Relaxed structures from a DFT study of these cases:
- Mo in place of one Si atom in the top plane of the Si-terminated C54-TiSi2(111) surface; axes a < b < c
- Mo in place of one Si atom 0.6 Å below the Si-terminated C54-TiSi2(111) surface; axes a < b < c
- Mo in place of one Si atom 3.1 Å below the Si-terminated C54-TiSi2(111) surface; axes a < b < c
- Mo in place of one Si atom 4.4 Å below the Si-terminated C54-TiSi2(111) surface; axes a < b < c

They can include metastable forms, forms that only their symmetry keeps from distorting, and reference structures, such as a clean host or a free molecule. Many lattices were held, and may come from another functional. Learned potentials proposed many of the starting structures, and made any amorphous part.

A slab (1 Mo, 35 Si and 18 Ti atoms), relaxed in rev-vdW-DF2 with the first 15 atoms held:
54
Lattice="7.6399 0 0 -3.5942 8.9087 0 0 0 24.4" pbc="T T F"
Si 1.923 2.756 5.5
Si -1.822 5.725 5.5
Si 2.073 8.695 5.5
Si 4.988 2.775 6.434
Si 1.243 5.744 6.434
Si -2.502 8.714 6.434
Ti 3.425 0.784 6.756
Ti -0.319 3.754 6.756
Ti 3.576 6.724 6.756
Ti 6.49 0.804 7.689
Ti 2.746 3.773 7.689
Ti -0.999 6.743 7.689
Si 1.183 1.783 8.011
Si 5.079 4.752 8.011
Si 1.334 7.722 8.011
Si 4.263 1.832 8.924
Si 0.514 4.799 8.925
Si 4.408 7.768 8.93
Si -1.103 2.86 9.215
Si 2.793 5.823 9.212
Si -0.953 8.801 9.21
Si 1.953 2.854 10.14
Si -1.799 5.824 10.145
Si 2.099 8.797 10.136
Ti 0.389 0.875 10.499
Ti 4.282 3.833 10.507
Ti 0.542 6.802 10.503
Ti 3.442 0.91 11.42
Ti -0.305 3.88 11.425
Ti 3.585 6.839 11.414
Si 5.79 1.841 11.721
Si 2.042 4.805 11.723
Si -1.716 7.792 11.719
Si 1.236 1.934 12.691
Si 5.119 4.873 12.704
Si 1.399 7.868 12.682
Si 3.512 2.902 13.042
Si -0.243 5.898 13.003
Si 3.674 8.887 12.984
Si 2.724 0.003 13.709
Si -1.053 2.971 13.74
Si 2.819 5.943 13.739
Ti -2.451 6.927 14.327
Ti 5.056 0.967 14.368
Ti 1.286 3.962 14.378
Ti 0.561 1.02 15.148
Ti 4.408 3.999 15.134
Ti 0.653 7.043 15.111
Si 2.994 8.081 15.549
Si -0.955 5.202 15.587
Si 2.914 2.075 15.662
Si -1.015 2.833 16.098
Si 2.827 5.739 16.1
Mo -1.169 8.585 16.054

A slab (1 Mo, 35 Si and 18 Ti atoms), relaxed in rev-vdW-DF2 with the first 15 atoms held:
54
Lattice="7.6399 0 0 -3.5942 8.9087 0 0 0 24.4" pbc="T T F"
Si 1.923 2.756 5.5
Si -1.822 5.725 5.5
Si 2.073 8.695 5.5
Si 4.988 2.775 6.434
Si 1.243 5.744 6.434
Si -2.502 8.714 6.434
Ti 3.425 0.784 6.756
Ti -0.319 3.754 6.756
Ti 3.576 6.724 6.756
Ti 6.49 0.804 7.689
Ti 2.746 3.773 7.689
Ti -0.999 6.743 7.689
Si 1.183 1.783 8.011
Si 5.079 4.752 8.011
Si 1.334 7.722 8.011
Si 4.26 1.828 8.918
Si 0.518 4.802 8.929
Si 4.412 7.764 8.932
Si -1.106 2.859 9.197
Si 2.797 5.84 9.223
Si -0.946 8.795 9.215
Si 1.954 2.848 10.132
Si -1.804 5.837 10.141
Si 2.093 8.795 10.139
Ti 0.389 0.868 10.5
Ti 4.28 3.833 10.498
Ti 0.549 6.795 10.54
Ti 3.461 0.88 11.425
Ti -0.318 3.885 11.387
Ti 3.585 6.841 11.477
Si 5.787 1.857 11.707
Si 2.01 4.819 11.7
Si -1.702 7.768 11.74
Si 1.296 1.953 12.674
Si 5.137 4.849 12.68
Si 7.336 0.151 12.829
Si 1.303 7.833 12.758
Si 3.527 2.932 12.946
Si -0.21 5.845 13.013
Si -1.016 2.983 13.764
Si 2.914 5.68 13.75
Si -0.931 8.905 13.784
Ti 4.994 1.064 14.279
Ti 1.287 3.868 14.377
Ti -2.454 6.833 14.354
Mo 2.877 7.945 14.843
Ti 0.476 1.017 15.095
Ti 4.358 3.882 15.145
Ti 0.594 6.853 15.186
Si 2.785 1.953 15.505
Si -0.954 4.901 15.493
Si 6.382 2.522 16.128
Si 2.833 5.685 16.118
Si -1.168 8.496 16.131

A slab (1 Mo, 35 Si and 18 Ti atoms), relaxed in rev-vdW-DF2 with the first 15 atoms held:
54
Lattice="7.6399 0 0 -3.5942 8.9087 0 0 0 24.4" pbc="T T F"
Si 1.923 2.756 5.5
Si -1.822 5.725 5.5
Si 2.073 8.695 5.5
Si 4.988 2.775 6.434
Si 1.243 5.744 6.434
Si -2.502 8.714 6.434
Ti 3.425 0.784 6.756
Ti -0.319 3.754 6.756
Ti 3.576 6.724 6.756
Ti 6.49 0.804 7.689
Ti 2.746 3.773 7.689
Ti -0.999 6.743 7.689
Si 1.183 1.783 8.011
Si 5.079 4.752 8.011
Si 1.334 7.722 8.011
Si 4.257 1.833 8.927
Si 0.509 4.786 8.93
Si 4.415 7.772 8.923
Si -1.103 2.842 9.24
Si 2.777 5.818 9.185
Si -0.945 8.797 9.225
Si -1.807 5.828 10.142
Si 1.958 2.87 10.151
Si 2.112 8.79 10.161
Ti 0.42 0.877 10.531
Ti 4.294 3.83 10.52
Ti 0.524 6.801 10.508
Ti 3.453 0.928 11.427
Ti -0.304 3.894 11.429
Ti 3.578 6.827 11.357
Si -1.72 7.783 11.731
Si 5.866 1.734 11.814
Si 2.046 4.825 11.763
Si 1.405 7.912 12.647
Si 1.267 1.986 12.736
Si 5.182 4.881 12.712
Si 3.549 2.962 13.002
Si -0.212 5.95 12.99
Mo 3.842 8.769 13.136
Si 2.935 6.043 13.74
Si 2.624 0.033 13.776
Si -0.94 2.895 13.783
Ti 5.035 0.949 14.377
Ti 1.357 4.041 14.375
Ti -2.38 6.893 14.482
Ti 4.435 4.06 15.134
Ti 0.678 7.027 15.138
Ti 0.563 1.111 15.268
Si 2.878 2.162 15.485
Si -0.857 5.104 15.539
Si 3.005 8.126 15.58
Si 6.492 2.778 16.147
Si 2.821 5.766 16.103
Si -0.876 8.753 16.156

A slab (1 Mo, 35 Si and 18 Ti atoms), relaxed in rev-vdW-DF2 with the first 15 atoms held:
54
Lattice="7.6399 0 0 -3.5942 8.9087 0 0 0 24.4" pbc="T T F"
Si 1.923 2.756 5.5
Si -1.822 5.725 5.5
Si 2.073 8.695 5.5
Si 4.988 2.775 6.434
Si 1.243 5.744 6.434
Si -2.502 8.714 6.434
Ti 3.425 0.784 6.756
Ti -0.319 3.754 6.756
Ti 3.576 6.724 6.756
Ti 6.49 0.804 7.689
Ti 2.746 3.773 7.689
Ti -0.999 6.743 7.689
Si 1.183 1.783 8.011
Si 5.079 4.752 8.011
Si 1.334 7.722 8.011
Si 4.243 1.827 8.923
Si 4.399 7.764 8.928
Si 0.521 4.788 8.972
Si -1.126 2.841 9.201
Si -0.975 8.816 9.206
Si 2.822 5.816 9.251
Si -1.827 5.846 10.132
Si 2.099 8.832 10.128
Si 1.915 2.87 10.181
Ti 0.381 0.853 10.511
Ti 4.273 3.83 10.493
Ti 0.499 6.869 10.474
Ti 3.435 0.917 11.423
Ti -0.371 3.821 11.414
Ti 3.658 6.905 11.431
Mo 1.883 5.015 11.658
Si 5.751 1.818 11.77
Si -1.667 7.795 11.78
Si 1.233 1.979 12.672
Si 5.128 4.909 12.699
Si 1.425 7.831 12.688
Si 3.431 3.067 12.926
Si -0.219 5.881 12.986
Si 3.684 8.893 13.015
Si 2.721 0.042 13.781
Si -1.055 2.961 13.789
Si 2.968 5.905 13.765
Ti 5.052 0.955 14.382
Ti 1.292 3.98 14.373
Ti -2.405 6.945 14.361
Ti 0.501 1.035 15.146
Ti 0.635 6.992 15.149
Ti 4.398 3.981 15.152
Si 2.819 2.079 15.433
Si -0.925 5.055 15.471
Si 2.981 8.021 15.48
Si 2.742 5.681 16.108
Si -0.983 8.662 16.14
Si 6.509 2.712 16.15

A slab (1 Mo, 35 Si and 18 Ti atoms), relaxed in rev-vdW-DF2 with the first 15 atoms held:
54
Lattice="7.6399 0 0 -3.5942 8.9087 0 0 0 24.4" pbc="T T F"
Si 1.923 2.756 5.5
Si -1.822 5.725 5.5
Si 2.073 8.695 5.5
Si 4.988 2.775 6.434
Si 1.243 5.744 6.434
Si -2.502 8.714 6.434
Ti 3.425 0.784 6.756
Ti -0.319 3.754 6.756
Ti 3.576 6.724 6.756
Ti 6.49 0.804 7.689
Ti 2.746 3.773 7.689
Ti -0.999 6.743 7.689
Si 1.183 1.783 8.011
Si 5.079 4.752 8.011
Si 1.334 7.722 8.011
Si 4.233 1.822 8.919
Si 0.515 4.823 8.915
Si 4.377 7.737 8.947
Si -1.079 2.848 9.21
Si -0.965 8.793 9.221
Si 2.766 5.738 9.36
Si 1.889 2.918 10.104
Si -1.776 5.874 10.145
Si 2.078 8.793 10.154
Ti 0.373 0.835 10.531
Ti 4.367 3.826 10.477
Ti 0.58 6.773 10.562
Ti 3.377 1.005 11.408
Ti -0.345 3.909 11.428
Ti 3.6 6.9 11.47
Si 5.8 1.831 11.736
Si -1.665 7.791 11.779
Mo 2.375 4.36 12.157
Si 1.19 2.036 12.732
Si 5.093 5.015 12.726
Si 1.368 7.922 12.738
Si 7.244 0.013 13.048
Si -0.04 5.895 13.012
Si 3.731 2.686 13.216
Si 2.682 0.116 13.765
Si -1.132 3.046 13.777
Si 2.862 6.092 13.883
Ti 5.055 0.985 14.48
Ti -2.428 7.043 14.451
Ti 1.225 3.998 14.585
Ti 4.32 4.116 15.149
Ti 0.481 1.127 15.153
Ti 0.625 7.048 15.213
Si -0.986 5.154 15.518
Si 2.969 8.097 15.577
Si 2.809 2.205 15.694
Si 6.491 2.837 16.144
Si -0.951 8.789 16.13
Si 2.753 5.782 16.241
